Relaxed point defects in HgIn2Te4 (I-4)

Each is one defect in a periodic cell, named by the atoms that it adds and removes. Nearby atoms may have rearranged, and its site needn't be the most stable one. Unless it was free, the lattice is the bulk crystal's, which may come from another functional.

Be in place of one In atom (BeHg8In15Te32, charge -1), loosely relaxed in r2SCAN+rVV10:
56
Lattice="-12.5684 0 0 0 -12.5684 0 -6.2842 -6.2842 12.4571" pbc="T T T"
In -9.43 -9.429 0.008
In -3.156 -9.435 0.004
In -9.45 -3.134 0.012
In -3.157 -3.147 0.009
Te -10.785 -11.183 1.73
Te -4.504 -11.181 1.743
Te -1.701 -7.774 1.729
Te -8.022 -7.705 1.722
Te -4.525 -4.886 1.747
Te -8.047 -1.409 1.727
Te -1.767 -1.404 1.706
Te -10.849 -4.821 1.765
In -6.275 -9.445 3.098
In -6.293 -3.142 3.098
In -12.566 -9.521 3.178
In -12.573 -3.056 3.176
Te -4.596 -13.964 4.502
Te -7.992 -11.159 4.513
Te -10.87 -7.682 4.496
Te -4.573 -7.718 4.529
Te -14.281 -4.874 4.498
Te -8.016 -4.846 4.53
Te -11.101 -13.802 4.71
Te -14.038 -11.328 4.725
Hg -15.6 -15.62 6.232
Hg -9.484 -15.581 6.159
In -6.298 -12.573 6.244
Hg -15.646 -9.528 6.158
Hg -9.526 -9.47 6.245
In -12.582 -6.29 6.23
In -6.297 -6.288 6.237
Be -12.56 -12.568 6.261
Te -11.312 -11.054 7.745
Te -13.803 -14.081 7.761
Te -4.892 -10.839 7.945
Te -7.694 -8.045 7.946
Te -11.172 -4.558 7.926
Te -4.853 -4.538 7.907
Te -7.669 -14.317 7.967
Te -13.953 -8.03 7.952
In -15.636 -12.567 9.241
In -9.5 -12.571 9.241
In -15.7 -6.28 9.298
In -9.444 -6.297 9.3
Te -14.009 -17.091 10.715
Te -7.741 -17.112 10.712
Te -17.361 -14.259 10.722
Te -11.146 -14.319 10.731
Te -7.784 -10.859 10.712
Te -14.015 -10.803 10.743
Te -17.42 -8.008 10.719
Te -11.145 -8.044 10.716
Hg -6.283 -18.827 12.438
Hg -12.563 -12.552 12.431
Hg -6.282 -12.545 12.443
Hg -12.57 -6.274 12.431

Be in place of one In atom (BeHg8In15Te32, charge +1), relaxed in r2SCAN+rVV10:
56
Lattice="-12.5684 0 0 0 -12.5684 0 -6.2842 -6.2842 12.4571" pbc="T T T"
In -3.102 -9.471 0.026
In -9.468 -9.385 0
Hg -12.542 -6.305 0.011
In -9.443 -3.17 0.014
In -3.139 -3.109 0.012
Te -10.97 -11.008 1.7
Te -1.566 -7.887 1.73
Te -4.519 -4.886 1.694
Te -8.025 -1.419 1.683
Te -1.747 -1.359 1.73
Te -4.48 -11.178 1.786
Te -8.085 -7.679 1.751
Te -10.794 -4.911 1.777
Be -12.543 -9.447 2.543
In -6.285 -9.416 3.04
In -6.28 -3.155 3.048
In -12.57 -3.132 3.044
Te -10.846 -13.927 4.413
Te -7.993 -11.203 4.412
Te -4.593 -7.62 4.421
Te -14.312 -4.887 4.408
Te -4.562 -13.975 4.468
Te -8.013 -4.872 4.484
Te -13.611 -10.39 4.676
Te -11.529 -8.471 4.677
Hg -9.409 -15.637 6.154
In -6.302 -12.611 6.174
In -12.746 -6.279 6.236
In -6.287 -6.246 6.203
Hg -3.145 -3.163 6.174
In -12.414 -12.567 6.258
Hg -9.245 -9.69 6.364
Hg -3.311 -9.125 6.371
Te -11.177 -4.598 7.811
Te -13.943 -14.265 7.866
Te -7.64 -14.333 7.945
Te -4.898 -10.871 7.878
Te -7.658 -7.999 7.927
Te -4.896 -4.537 7.94
Te -11.104 -10.904 8.088
Te -13.991 -7.961 8.099
In -15.689 -12.556 9.285
In -9.469 -6.296 9.279
In -9.35 -12.653 9.429
In -15.764 -6.215 9.437
Te -7.758 -17.124 10.658
Te -17.407 -14.274 10.676
Te -14.012 -10.824 10.726
Te -11.147 -8.009 10.736
Te -14.003 -17.045 10.759
Te -11.119 -14.359 10.768
Te -7.697 -10.829 10.771
Te -17.444 -8.039 10.753
Hg -12.544 -18.801 12.444
Hg -6.297 -18.812 12.401
Hg -12.59 -12.586 12.434
